Relaxed structures from a DFT study of the intrinsic stacking fault on (111) in a random zinc-blende Cd0.25Zn0.75Te alloy

They can include metastable forms and reference structures, such as a clean host or a free molecule. Learned potentials proposed many of the starting structures, and made any amorphous part.

The alloy (18 Cd, 72 Te and 54 Zn atoms), relaxed in r2SCAN:
144
Lattice="13.2025 -7.6225 0 0 15.245 0 -2.2004 1.2704 21.5857" pbc="T T T"
Zn 0.023 2.547 0.385
Zn 2.188 6.278 0.45
Zn 6.588 6.302 0.424
Zn 10.982 6.353 0.383
Zn 8.871 -5.112 0.461
Zn 11.083 -1.288 0.457
Zn 2.138 -1.216 0.468
Cd 6.629 -1.213 0.493
Zn 4.371 2.603 0.511
Zn 8.795 2.602 0.511
Cd 4.378 10.126 0.512
Cd -0.036 10.163 0.464
Te 0.135 2.586 3.044
Te 11.012 6.187 3.033
Te 8.707 -5.006 3.108
Te 11.045 -1.114 3.118
Te 6.448 6.296 3.09
Te 2.175 6.369 3.119
Te 2.332 13.865 3.118
Te 4.407 2.541 3.185
Te 8.779 2.568 3.19
Te 6.643 -1.225 3.307
Te 0.025 10.156 3.291
Te 4.398 10.153 3.337
Zn 4.409 0 4.028
Zn 6.579 3.827 4.045
Zn 2.246 3.864 4.013
Cd 8.779 7.581 4.024
Zn 6.578 -3.754 4.102
Cd 11.043 -3.767 4.07
Zn 8.847 0.047 4.067
Zn 10.998 3.747 4.081
Zn 0.038 7.628 4.095
Zn 4.338 7.596 4.06
Zn 2.206 11.41 4.14
Cd 0.035 15.2 4.052
Te 4.361 -0.1 6.667
Te 8.954 -0.055 6.724
Te 11.003 3.755 6.745
Te 2.173 3.921 6.67
Te 6.598 3.971 6.699
Te 4.284 7.598 6.718
Te 6.63 -3.668 6.75
Te 0.024 7.601 6.76
Te 8.912 7.582 6.833
Te 2.165 11.416 6.795
Te 11.049 -3.859 6.884
Te -0.119 15.143 6.861
Zn 11.067 1.242 7.626
Cd 6.627 1.291 7.589
Zn 4.354 5.108 7.602
Zn 8.858 5.061 7.615
Zn 4.362 12.678 7.625
Zn 8.874 -2.549 7.657
Cd 2.163 1.303 7.696
Zn 0.007 5.099 7.678
Zn 2.167 8.895 7.669
Cd 6.586 8.917 7.653
Zn -0.043 12.628 7.695
Zn 11.014 8.876 7.774
Te 8.932 -2.59 10.311
Te 11.113 1.162 10.283
Te 0.026 5.041 10.341
Te 4.275 5.069 10.259
Te 8.925 5.126 10.254
Te 2.21 8.891 10.348
Te 4.25 12.68 10.284
Te 11.033 -6.362 10.429
Te 6.463 1.353 10.4
Te -0.033 12.652 10.356
Te 2.161 1.28 10.504
Te 6.611 9.072 10.455
Cd 6.593 -1.327 11.247
Zn 11.074 -1.321 11.229
Zn 2.155 6.367 11.197
Cd 6.591 6.367 11.212
Zn 0.002 10.121 11.216
Zn 4.358 10.211 11.238
Zn 2.113 13.962 11.21
Zn 8.875 -5.063 11.29
Cd 8.856 2.518 11.304
Zn -0.016 2.555 11.315
Zn 4.317 2.619 11.274
Zn 11.038 6.351 11.259
Te 11.004 -1.324 13.905
Te 4.391 2.753 13.916
Te 10.983 6.307 13.93
Te 2.087 6.354 13.855
Te -0.171 10.071 13.873
Te 4.509 10.263 13.883
Te 2.055 14.039 13.851
Te 8.884 -5.11 13.953
Te -0.015 2.564 13.98
Te 6.744 6.317 14.017
Te 6.731 -1.341 14.053
Te 8.777 2.499 14.121
Zn 6.722 -3.864 14.849
Cd 4.393 0.067 14.763
Zn 2.156 3.883 14.812
Zn -0.064 7.586 14.802
Cd 2.116 11.403 14.828
Zn -0.093 15.269 14.786
Zn 11.017 -3.81 14.874
Zn 8.886 -0.051 14.87
Zn 6.613 3.84 14.884
Zn 10.962 3.8 14.883
Cd 4.401 7.621 14.862
Zn 8.873 7.631 14.87
Te -0.149 15.177 17.444
Te 11.06 -3.842 17.546
Te 8.956 -0.116 17.515
Te 2.205 3.999 17.469
Te 6.565 3.968 17.518
Te -0.001 7.609 17.475
Te 8.811 7.63 17.539
Te 6.771 11.324 17.501
Te 4.382 0.022 17.56
Te 10.948 3.778 17.552
Te 2.034 11.336 17.631
Te 4.399 7.681 17.682
Zn 11.052 1.237 18.4
Cd 6.711 1.314 18.436
Cd 2.075 1.354 18.428
Zn -0.003 5.121 18.416
Zn 8.785 5.112 18.394
Zn 10.978 8.882 18.436
Cd 4.427 12.597 18.391
Zn -0.104 12.702 18.412
Zn 8.888 -2.604 18.461
Zn 4.385 5.153 18.485
Zn 2.139 8.828 18.472
Zn 6.644 8.865 18.49
Te 8.826 -2.548 21.141
Te 11.052 1.156 21.068
Te 0.004 5.067 21.098
Te 8.682 5.147 21.059
Te 2.168 8.742 21.123
Te 10.965 8.909 21.119
Te -0.01 12.851 21.056
Te 4.526 -2.602 21.19
Te 2.08 1.375 21.24
Te 6.77 1.371 21.244
Te 4.383 5.044 21.16
Te 6.584 8.885 21.164

The alloy (18 Cd, 72 Te and 54 Zn atoms), relaxed in r2SCAN:
144
Lattice="13.2025 -7.6225 0 0 15.245 0 0 -2.5408 21.5901" pbc="T T T"
Zn 2.189 -1.266 0.444
Zn 0.046 2.537 0.406
Zn 13.164 2.542 0.382
Zn 11.048 6.337 0.397
Cd 8.865 -5.05 0.469
Zn 11.017 -1.254 0.5
Zn 4.388 2.502 0.474
Zn 8.791 2.517 0.455
Cd 2.149 6.336 0.475
Cd 6.616 6.314 0.481
Zn 4.34 10.204 0.463
Zn 6.58 -1.239 0.572
Te 13.192 2.37 3.033
Te 2.306 -1.229 3.093
Te 8.641 2.495 3.114
Te 4.371 2.575 3.14
Te 0.028 2.706 3.077
Te 10.886 6.435 3.054
Te 4.522 10.055 3.119
Te 6.601 -1.283 3.235
Te 10.985 -1.269 3.182
Te 8.85 -5.045 3.282
Te 2.219 6.345 3.297
Te 6.604 6.346 3.311
Zn 6.612 -3.832 4.031
Zn 8.789 0.01 4.041
Zn 4.432 0.059 4.022
Cd 10.975 3.792 4.019
Zn 11.047 -3.779 4.072
Zn 13.189 -0.071 4.082
Cd -0.001 0.061 4.056
Zn 2.219 3.818 4.093
Zn 6.535 3.802 4.075
Zn 4.41 7.597 4.127
Zn 8.777 7.678 4.094
Cd 2.218 11.372 4.062
Te 6.567 -3.926 6.668
Te 11.152 -3.873 6.725
Te 13.199 -0.058 6.746
Te 4.371 0.114 6.679
Te 8.804 0.163 6.698
Te 6.482 3.793 6.728
Te 8.832 7.762 6.743
Te 2.214 3.786 6.759
Te 11.114 3.778 6.827
Te 4.366 7.598 6.786
Te 0.039 -0.046 6.874
Te 2.081 11.326 6.87
Cd 8.828 -2.518 7.584
Zn 6.557 1.3 7.602
Zn 11.059 1.258 7.615
Zn 0.059 5.053 7.627
Zn 6.562 8.854 7.625
Zn 11.072 -6.365 7.661
Cd 4.37 -2.51 7.685
Zn 2.199 1.285 7.68
Zn 4.358 5.081 7.67
Cd 8.789 5.107 7.659
Zn 2.159 8.809 7.692
Zn 0.011 12.692 7.772
Te 11.134 -6.401 10.314
Te 2.221 1.229 10.343
Te 6.475 1.265 10.261
Te 11.126 1.328 10.254
Te 0.108 4.976 10.284
Te 6.447 8.866 10.281
Te 8.666 -2.452 10.394
Te 4.406 5.081 10.351
Te 2.168 8.838 10.352
Te 0.027 12.7 10.428
Te 4.366 -2.525 10.496
Te 8.809 5.261 10.46
Cd 8.792 -5.135 11.229
Zn 0.071 2.494 11.234
Zn 4.348 2.556 11.2
Cd 8.79 2.556 11.225
Zn 2.2 6.308 11.223
Zn 6.556 6.4 11.241
Zn 4.31 10.157 11.198
Zn 2.186 -1.261 11.313
Cd 11.057 -1.281 11.298
Zn 6.522 -1.185 11.273
Zn 11.07 6.372 11.299
Zn 0.044 10.169 11.253
Te 4.258 10.237 13.838
Te 6.608 -1.052 13.914
Te 0.006 2.488 13.91
Te 4.279 2.536 13.859
Te 2.036 6.255 13.88
Te 6.711 6.45 13.886
Te -0.001 10.12 13.924
Te 8.941 -5.152 14.033
Te 2.188 -1.262 13.977
Te 8.949 2.5 14.031
Te 11.074 6.321 13.962
Te 10.991 -1.303 14.114
Cd 6.605 -3.745 14.728
Zn 4.359 0.057 14.8
Zn 2.136 3.775 14.829
Cd 4.321 7.607 14.812
Zn 2.119 11.45 14.817
Zn 11.086 -3.851 14.855
Zn 0.016 -0.007 14.854
Zn 8.832 0.023 14.908
Zn 13.175 -0.002 14.883
Cd 6.596 3.803 14.856
Zn 11.09 3.808 14.862
Zn 8.914 7.583 14.862
Te 11.142 -3.904 17.496
Te 6.597 -3.794 17.521
Te 0.061 -0.04 17.52
Te 8.796 0.143 17.55
Te 4.408 0.164 17.452
Te 2.193 3.808 17.51
Te 11.042 3.8 17.527
Te 8.956 7.543 17.518
Te 2.073 11.355 17.485
Te 13.164 -0.013 17.551
Te 4.243 7.566 17.612
Te 6.59 3.867 17.673
Zn 11.112 -6.392 18.415
Zn 2.2 1.291 18.386
Zn 6.588 1.326 18.445
Zn 11.012 1.3 18.45
Zn 8.865 5.045 18.398
Zn 0.022 5.075 18.396
Zn 4.345 5.068 18.447
Zn 13.192 5.072 18.443
Cd 4.317 -2.474 18.452
Cd 8.891 -2.518 18.486
Cd 6.616 8.818 18.459
Zn 2.108 8.878 18.483
Te 8.926 5.03 21.042
Te 11.154 -6.264 21.08
Te 13.084 -2.48 21.059
Te 6.58 1.117 21.101
Te 2.241 1.154 21.056
Te 10.972 1.265 21.135
Te 4.385 5.201 21.089
Te 0.021 12.704 21.128
Te 2.149 8.917 21.157
Te 4.396 -2.557 21.269
Te 8.795 -2.576 21.305
Te 6.503 8.976 21.268

The alloy (18 Cd, 72 Te and 54 Zn atoms), relaxed in r2SCAN:
144
Lattice="13.2025 -7.6225 0 0 15.245 0 2.2004 1.2704 21.587" pbc="T T T"
Zn 13.237 -5.095 0.386
Cd 11.07 -1.237 0.449
Zn 4.401 2.578 0.441
Zn 2.225 6.339 0.435
Zn 6.604 6.281 0.438
Zn 10.993 6.304 0.416
Zn 2.135 13.98 0.434
Zn 6.564 -1.211 0.529
Zn 8.789 2.596 0.507
Zn 13.175 2.574 0.471
Cd 8.849 10.117 0.53
Cd 4.334 10.151 0.489
Te 13.086 -4.998 3.047
Te 4.518 2.615 3.089
Te 10.846 6.291 3.081
Te 6.578 6.381 3.113
Te 2.217 6.52 3.096
Te 2.182 13.807 3.074
Te 6.733 -1.364 3.171
Te 8.805 2.544 3.184
Te 13.168 2.548 3.158
Te 11.049 -1.234 3.268
Te 4.414 10.159 3.314
Te 8.816 10.152 3.348
Zn 8.83 0.005 4.03
Zn 10.983 3.82 4.034
Zn 6.651 3.88 4.021
Cd 13.154 7.607 4.024
Zn 10.988 -3.749 4.104
Cd 4.416 -0.032 4.059
Zn 13.233 0.043 4.069
Cd 2.197 3.872 4.06
Zn 4.426 7.625 4.083
Zn 8.744 7.594 4.062
Zn 2.171 11.355 4.088
Zn 6.612 11.407 4.14
Te 11.037 -3.664 6.749
Te 8.779 -0.099 6.668
Te 13.351 -0.055 6.724
Te 6.578 3.923 6.676
Te 11.003 3.974 6.691
Te 8.686 7.597 6.719
Te 2.193 11.373 6.75
Te 4.42 7.594 6.752
Te 13.308 7.593 6.831
Te 6.569 11.411 6.797
Te 4.28 -0.101 6.871
Te 2.239 3.767 6.877
Zn 8.765 -2.566 7.624
Cd 11.034 1.3 7.599
Zn 8.76 5.108 7.603
Zn 13.257 5.07 7.612
Zn 2.264 8.86 7.626
Zn 13.275 -2.545 7.665
Cd 6.572 1.299 7.688
Zn 4.403 5.095 7.675
Zn 6.563 8.888 7.666
Cd 10.982 8.923 7.658
Zn 4.357 12.624 7.688
Zn 2.209 1.259 7.774
Te 8.651 -2.562 10.282
Te 13.333 -2.59 10.318
Te 4.42 5.037 10.34
Te 8.676 5.071 10.26
Te 13.326 5.133 10.251
Te 2.31 8.782 10.283
Te 6.607 8.885 10.346
Te 4.365 12.647 10.35
Te 2.228 1.265 10.429
Te 10.862 1.355 10.406
Te 6.567 1.279 10.5
Te 11.007 9.074 10.46
Zn 6.508 -1.285 11.203
Zn 2.27 6.303 11.238
Zn 6.549 6.36 11.198
Cd 10.992 6.367 11.213
Zn 4.404 10.118 11.218
Zn 8.75 10.213 11.232
Zn 13.272 -5.064 11.298
Cd 10.995 -1.326 11.251
Zn 4.391 2.549 11.311
Cd 13.257 2.523 11.296
Zn 8.717 2.626 11.28
Zn 2.241 13.979 11.253
Te 6.457 -1.212 13.844
Te 8.803 2.764 13.922
Te 2.205 6.3 13.914
Te 6.484 6.341 13.857
Te 4.241 10.068 13.876
Te 8.904 10.268 13.876
Te 2.196 13.936 13.923
Te 13.285 -5.113 13.962
Te 4.401 2.553 13.976
Te 11.156 6.315 14.017
Te 11.15 -1.34 14.057
Te 13.184 2.503 14.111
Cd 8.8 0.066 14.718
Zn 11.114 -3.866 14.847
Zn 4.322 0.02 14.808
Zn 6.56 3.874 14.833
Zn 4.341 7.584 14.811
Cd 8.802 7.618 14.828
Cd 6.52 11.407 14.848
Zn 13.296 -0.036 14.89
Zn 2.232 3.804 14.855
Zn 11.031 3.843 14.9
Zn 13.287 7.622 14.87
Zn 2.166 11.428 14.858
Te 11.153 -3.927 17.499
Te 4.269 -0.074 17.472
Te 13.363 -0.088 17.538
Te 8.78 0.016 17.51
Te 2.283 3.765 17.519
Te 6.608 3.98 17.495
Te 10.99 3.967 17.539
Te 4.404 7.608 17.488
Te 13.229 7.609 17.541
Te 2.147 11.413 17.52
Te 8.795 7.674 17.643
Te 6.436 11.345 17.653
Cd 8.828 -2.625 18.417
Zn 13.306 -2.616 18.367
Zn 2.18 1.254 18.442
Cd 11.077 1.304 18.449
Zn 4.399 5.12 18.434
Zn 13.212 5.101 18.445
Zn 11.047 8.836 18.439
Zn 2.273 8.9 18.406
Zn 4.279 12.688 18.433
Cd 6.507 1.33 18.475
Zn 8.799 5.156 18.466
Zn 6.554 8.828 18.464
Te 13.318 -2.595 21.015
Te 2.169 1.266 21.126
Te 4.413 5.085 21.122
Te 8.799 5.053 21.136
Te 13.184 5.052 21.132
Te 6.625 8.763 21.115
Te 10.995 8.75 21.098
Te 2.356 8.991 21.072
Te 4.261 12.781 21.088
Te 8.81 -2.415 21.216
Te 6.547 1.294 21.296
Te 10.907 1.361 21.258

The alloy (18 Cd, 72 Te and 54 Zn atoms), relaxed in r2SCAN:
144
Lattice="13.2025 -7.6225 0 0 15.245 0 0 -2.5408 21.5855" pbc="T T T"
Zn 13.18 5.134 0.331
Zn 11.059 -6.374 0.406
Zn 2.199 1.316 0.442
Zn 11.01 1.29 0.445
Zn 0.019 5.038 0.426
Zn 4.384 5.011 0.447
Zn 8.808 5.062 0.436
Cd 2.134 8.894 0.425
Zn 4.36 -2.452 0.492
Cd 8.859 -2.522 0.54
Zn 6.587 1.346 0.506
Cd 6.612 8.814 0.455
Te 0.001 12.723 2.969
Te 10.869 -6.276 3.069
Te 11.038 1.118 3.107
Te 2.307 1.365 3.103
Te 0.01 5.019 3.116
Te 4.38 5.078 3.126
Te 8.662 5.173 3.113
Te 4.509 -2.445 3.152
Te 6.65 1.323 3.167
Te 2.189 8.73 3.239
Te 6.523 8.893 3.271
Te 8.821 -2.534 3.358
Zn 4.453 0.08 4.014
Zn 6.544 3.837 4.034
Cd 10.958 3.789 4.017
Zn 8.748 7.684 4.045
Cd 13.188 -7.557 4.052
Zn 6.6 -3.817 4.064
Zn 11.037 -3.819 4.068
Zn 13.196 -0.116 4.073
Zn 8.809 0.034 4.068
Zn 2.219 3.838 4.052
Zn 4.387 7.548 4.113
Cd 2.224 11.419 4.084
Te 6.564 -3.919 6.705
Te 11.15 -3.892 6.731
Te 13.195 -0.083 6.744
Te 4.381 0.126 6.678
Te 8.802 0.182 6.728
Te 2.215 3.802 6.734
Te 6.484 3.821 6.704
Te 8.828 7.774 6.706
Te 11.118 3.779 6.831
Te 4.361 7.575 6.779
Te 0.043 -0.05 6.872
Te 2.084 11.332 6.893
Cd 8.837 -2.511 7.597
Zn 6.556 1.331 7.605
Zn 11.07 1.259 7.623
Zn 0.056 5.036 7.637
Cd 8.793 5.123 7.647
Zn 6.556 8.845 7.619
Zn 11.069 -6.38 7.662
Cd 4.368 -2.493 7.708
Zn 2.201 1.3 7.662
Zn 4.356 5.073 7.681
Zn 2.155 8.798 7.68
Zn 0.012 12.693 7.785
Te 11.128 -6.412 10.312
Te 2.221 1.23 10.33
Te 6.474 1.27 10.263
Te 11.136 1.32 10.26
Te 0.106 4.969 10.29
Te 2.168 8.832 10.345
Te 6.447 8.858 10.276
Te 8.669 -2.453 10.409
Te 4.404 5.072 10.356
Te 8.81 5.263 10.45
Te 0.029 12.697 10.439
Te 4.369 -2.526 10.514
Cd 8.788 -5.141 11.231
Zn 0.067 2.485 11.226
Zn 4.345 2.551 11.207
Cd 8.797 2.558 11.21
Zn 2.199 6.307 11.222
Zn 6.554 6.395 11.237
Zn 4.311 10.147 11.198
Zn 2.188 -1.254 11.314
Cd 11.06 -1.286 11.316
Zn 6.524 -1.18 11.28
Zn 11.07 6.366 11.304
Zn 0.05 10.163 11.262
Te 4.259 10.224 13.839
Te 13.201 -5.136 13.9
Te 6.604 -1.044 13.924
Te 4.281 2.539 13.865
Te 2.032 6.257 13.88
Te 6.71 6.449 13.881
Te 0.002 10.115 13.932
Te 8.935 -5.158 14.037
Te 2.197 -1.251 13.978
Te 8.959 2.506 14.015
Te 11.08 6.319 13.966
Te 10.988 -1.306 14.133
Cd 6.599 -3.742 14.725
Zn 4.36 0.069 14.828
Zn 2.127 3.773 14.81
Cd 6.608 3.802 14.845
Cd 4.32 7.594 14.829
Zn 2.125 11.456 14.8
Zn 11.081 -3.862 14.864
Zn 0.023 -0.002 14.853
Zn 8.828 0.037 14.905
Zn 13.175 -0.009 14.9
Zn 11.094 3.807 14.869
Zn 8.914 7.572 14.857
Te 11.136 -3.929 17.507
Te 6.587 -3.803 17.518
Te 0.072 -0.034 17.517
Te 4.408 0.179 17.488
Te 8.789 0.164 17.544
Te 2.178 3.796 17.485
Te 11.051 3.794 17.537
Te 8.956 7.515 17.513
Te 2.079 11.362 17.462
Te 13.169 -0.028 17.573
Te 4.244 7.52 17.631
Te 6.615 3.863 17.662
Zn 11.103 -6.428 18.413
Cd 4.312 -2.471 18.447
Cd 8.886 -2.504 18.432
Zn 2.193 1.308 18.419
Zn 4.346 5.001 18.427
Zn 8.879 5.03 18.433
Zn 0.02 5.053 18.404
Zn 13.2 5.083 18.423
Cd 6.619 8.798 18.423
Zn 2.125 8.887 18.446
Zn 6.593 1.343 18.478
Zn 11.014 1.29 18.451
Te 11.1 -6.429 21.071
Te 13.063 -2.633 21.059
Te 0.045 -2.507 21.094
Te 2.202 1.266 21.094
Te 6.6 1.285 21.144
Te 11.008 1.269 21.126
Te 4.356 4.918 21.058
Te 8.947 5.008 21.082
Te 2.194 9.031 21.095
Te 8.78 -2.396 21.234
Te 6.496 8.957 21.218
Te 4.404 -2.47 21.26

The alloy (18 Cd, 72 Te and 54 Zn atoms), relaxed in r2SCAN:
144
Lattice="13.2025 -7.6225 0 0 15.245 0 2.2004 1.2704 21.5866" pbc="T T T"
Zn 13.2 -2.56 0.39
Zn 2.183 1.297 0.371
Zn 4.41 5.027 0.417
Zn 8.84 5.055 0.428
Zn 13.185 5.099 0.416
Zn 11.053 8.866 0.439
Cd 8.846 -2.538 0.482
Zn 6.602 1.349 0.505
Zn 11.015 1.322 0.498
Cd 6.613 8.82 0.464
Cd 2.141 8.904 0.452
Zn 4.338 12.745 0.482
Te 2.18 1.297 3.003
Te 13.063 -2.463 3.062
Te 13.218 4.925 3.083
Te 8.851 5.12 3.109
Te 4.521 5.159 3.082
Te 10.859 8.987 3.111
Te 4.372 12.538 3.139
Te 11.024 1.289 3.179
Te 6.715 1.372 3.16
Te 8.731 -2.531 3.292
Te 2.208 8.827 3.273
Te 6.584 8.882 3.283
Cd 4.421 -0.033 4.05
Zn 8.834 0.019 4.026
Zn 10.996 3.822 4.024
Zn 6.665 3.893 4.012
Cd 13.138 7.588 4.021
Zn 10.953 -3.75 4.053
Zn 13.185 -0.003 4.064
Cd 2.19 3.895 4.054
Zn 4.422 7.607 4.114
Zn 8.772 7.619 4.053
Zn 2.188 11.352 4.081
Zn 6.567 11.397 4.121
Te 11.029 -3.665 6.712
Te 8.782 -0.093 6.672
Te 13.321 -0.076 6.729
Te 6.584 3.941 6.675
Te 11.002 3.982 6.691
Te 8.701 7.617 6.72
Te 2.198 11.37 6.75
Te 4.411 7.598 6.782
Te 13.319 7.586 6.832
Te 6.555 11.405 6.787
Te 4.291 -0.101 6.868
Te 2.241 3.769 6.874
Zn 8.76 -2.571 7.607
Cd 11.028 1.312 7.618
Zn 8.765 5.126 7.608
Zn 13.261 5.066 7.617
Zn 2.238 8.853 7.624
Zn 13.264 -2.563 7.665
Cd 6.578 1.315 7.686
Zn 4.403 5.096 7.687
Zn 6.566 8.888 7.675
Cd 11.002 8.933 7.659
Zn 4.356 12.626 7.697
Zn 2.219 1.259 7.77
Te 8.649 -2.567 10.268
Te 13.33 -2.597 10.315
Te 4.424 5.038 10.348
Te 8.678 5.078 10.265
Te 13.33 5.131 10.256
Te 2.299 8.782 10.283
Te 2.233 1.264 10.428
Te 10.865 1.362 10.422
Te 6.609 8.887 10.354
Te 4.369 12.649 10.354
Te 6.57 1.285 10.498
Te 11.014 9.079 10.458
Zn 6.515 -1.281 11.198
Cd 10.989 -1.329 11.235
Zn 2.267 6.3 11.231
Zn 6.551 6.364 11.21
Cd 10.997 6.372 11.212
Zn 4.397 10.115 11.212
Zn 8.756 10.214 11.233
Zn 13.278 -5.066 11.302
Zn 4.391 2.55 11.317
Cd 13.261 2.528 11.319
Zn 8.717 2.631 11.287
Zn 2.245 13.978 11.257
Te 6.461 -1.207 13.84
Te 8.8 2.766 13.929
Te 2.198 6.293 13.906
Te 6.482 6.347 13.871
Te 4.228 10.062 13.869
Te 8.908 10.261 13.877
Te 2.2 13.927 13.929
Te 13.284 -5.116 13.964
Te 11.136 -1.348 14.04
Te 4.399 2.556 13.981
Te 11.156 6.315 14.016
Te 13.185 2.5 14.133
Cd 8.801 0.069 14.731
Zn 4.324 0.021 14.804
Zn 6.559 3.878 14.839
Zn 4.326 7.582 14.814
Cd 8.808 7.616 14.848
Cd 6.514 11.404 14.815
Zn 11.116 -3.866 14.852
Zn 13.282 -0.054 14.871
Zn 2.226 3.802 14.862
Zn 11.028 3.845 14.906
Zn 13.292 7.617 14.865
Zn 2.171 11.423 14.886
Te 11.157 -3.922 17.506
Te 4.282 -0.063 17.468
Te 13.343 -0.12 17.515
Te 8.803 0.02 17.524
Te 2.28 3.767 17.528
Te 6.611 3.988 17.501
Te 10.997 3.978 17.544
Te 4.377 7.614 17.489
Te 13.245 7.607 17.531
Te 6.435 11.34 17.616
Te 2.166 11.407 17.556
Te 8.814 7.681 17.665
Cd 8.816 -2.635 18.393
Zn 13.306 -2.626 18.404
Zn 2.187 1.255 18.438
Cd 11.104 1.316 18.447
Zn 4.396 5.127 18.427
Zn 13.225 5.105 18.444
Zn 6.545 8.826 18.422
Zn 11.079 8.844 18.441
Zn 2.22 8.876 18.41
Zn 4.313 12.705 18.432
Cd 6.524 1.333 18.468
Zn 8.801 5.158 18.473
Te 13.3 -2.635 21.06
Te 15.26 1.21 21.068
Te 2.221 1.264 21.113
Te 4.404 5.089 21.101
Te 8.822 5.097 21.136
Te 13.228 5.082 21.12
Te 6.555 8.749 21.052
Te 11.145 8.819 21.092
Te 4.373 12.834 21.08
Te 8.682 -2.488 21.186
Te 6.619 1.316 21.283
Te 11.005 1.422 21.25

The alloy (18 Cd, 72 Te and 54 Zn atoms), relaxed in r2SCAN:
144
Lattice="13.2025 -7.6225 0 0 15.245 0 -2.2004 1.2704 21.5845" pbc="T T T"
Zn 11.089 -6.398 0.323
Zn 4.4 5.015 0.443
Zn 8.843 5.01 0.408
Zn 0.044 5.064 0.385
Cd 2.137 8.906 0.447
Zn -0.015 12.717 0.418
Zn 4.329 -2.477 0.498
Cd 8.849 -2.524 0.468
Zn 2.202 1.306 0.462
Zn 6.59 1.337 0.547
Zn 11.017 1.307 0.476
Cd 6.609 8.828 0.487
Te 11.009 -6.338 2.959
Te 2.297 1.374 3.125
Te 8.825 4.911 3.078
Te 4.446 5.119 3.119
Te 0.134 5.175 3.058
Te -0.013 12.547 3.087
Te 11.026 1.213 3.151
Te 6.605 1.29 3.216
Te 4.313 12.722 3.163
Te 8.682 -2.474 3.273
Te 2.184 8.904 3.268
Te 6.459 8.973 3.303
Zn 4.402 0.004 3.998
Zn 11.013 3.717 4.037
Zn 6.592 3.826 4.036
Zn 2.261 3.889 4.002
Cd 8.793 7.568 4.036
Cd 0.026 15.203 4.047
Cd 11.055 -3.763 4.079
Zn 6.498 -3.726 4.102
Zn 8.809 0.04 4.074
Zn 0.014 7.631 4.082
Zn 4.337 7.605 4.095
Zn 2.174 11.421 4.094
Te 4.368 -0.102 6.648
Te 8.93 -0.042 6.738
Te 11.007 3.748 6.714
Te 2.175 3.937 6.667
Te 6.598 3.993 6.699
Te 6.594 -3.645 6.754
Te -0.001 7.603 6.757
Te 4.274 7.61 6.752
Te 8.926 7.589 6.848
Te 2.151 11.413 6.764
Te 11.047 -3.859 6.895
Te -0.113 15.144 6.861
Zn 11.05 1.248 7.632
Cd 6.61 1.314 7.603
Zn 4.352 5.117 7.621
Zn 8.87 5.063 7.611
Cd 6.592 8.932 7.647
Zn 4.33 12.686 7.634
Zn 8.86 -2.543 7.651
Cd 2.175 1.311 7.68
Zn 0.003 5.104 7.684
Zn 2.143 8.898 7.673
Zn -0.047 12.625 7.682
Zn 11.026 -6.366 7.789
Te 8.928 -2.592 10.307
Te 11.103 1.166 10.286
Te 0.023 5.045 10.345
Te 4.273 5.074 10.275
Te 8.93 5.126 10.25
Te -0.038 12.649 10.344
Te 4.236 12.681 10.285
Te 11.033 -6.359 10.44
Te 6.456 1.358 10.411
Te 2.2 8.893 10.352
Te 2.165 1.285 10.493
Te 6.61 9.078 10.452
Cd 6.587 -1.33 11.234
Zn 11.067 -1.319 11.228
Zn 2.148 6.37 11.209
Cd 6.598 6.372 11.208
Zn -0.005 10.122 11.219
Zn 4.353 10.211 11.234
Zn 2.101 13.967 11.201
Zn 8.871 -5.062 11.3
Cd 8.851 2.523 11.311
Zn -0.009 2.556 11.313
Zn 4.313 2.625 11.288
Zn 11.043 6.352 11.257
Te 2.061 14.035 13.84
Te 11.002 -1.327 13.904
Te 4.403 2.761 13.929
Te 2.084 6.349 13.869
Te 11.002 6.305 13.928
Te -0.167 10.064 13.874
Te 4.51 10.259 13.881
Te 8.882 -5.114 13.965
Te 6.735 -1.351 14.041
Te 0 2.557 13.977
Te 6.76 6.317 14.015
Te 8.784 2.502 14.126
Cd 4.401 0.065 14.735
Zn 2.161 3.877 14.83
Zn -0.072 7.582 14.815
Cd 2.118 11.402 14.823
Zn -0.074 15.266 14.794
Zn 6.715 -3.866 14.863
Zn 11.029 -3.819 14.857
Zn 8.881 -0.051 14.864
Zn 6.628 3.848 14.902
Zn 10.974 3.801 14.881
Cd 4.409 7.613 14.851
Zn 8.893 7.621 14.87
Te 11.077 -3.855 17.524
Te 8.934 -0.112 17.507
Te 4.392 0.015 17.529
Te 10.971 3.783 17.549
Te 2.21 3.983 17.49
Te 6.593 3.983 17.54
Te -0.024 7.605 17.491
Te 8.847 7.614 17.539
Te 6.753 11.323 17.52
Te -0.11 15.174 17.454
Te 2.034 11.33 17.625
Te 4.406 7.672 17.669
Zn 8.906 -2.614 18.404
Cd 6.691 1.321 18.439
Zn 11.02 1.251 18.398
Zn -0.003 5.113 18.418
Zn 8.829 5.105 18.429
Zn 2.14 8.816 18.438
Zn 6.667 8.837 18.449
Zn 11.012 8.874 18.428
Cd 4.409 12.608 18.41
Zn -0.086 12.702 18.433
Cd 2.116 1.337 18.47
Zn 4.392 5.149 18.48
Te 8.917 -2.615 21.058
Te 10.866 1.204 21.053
Te -2.125 1.255 21.101
Te 0.019 5.066 21.093
Te 4.405 5.08 21.145
Te 8.842 5.07 21.102
Te 2.156 8.738 21.071
Te 6.732 8.8 21.101
Te -0.021 12.836 21.081
Te 6.591 1.436 21.243
Te 4.272 12.766 21.204
Te 2.211 1.327 21.286
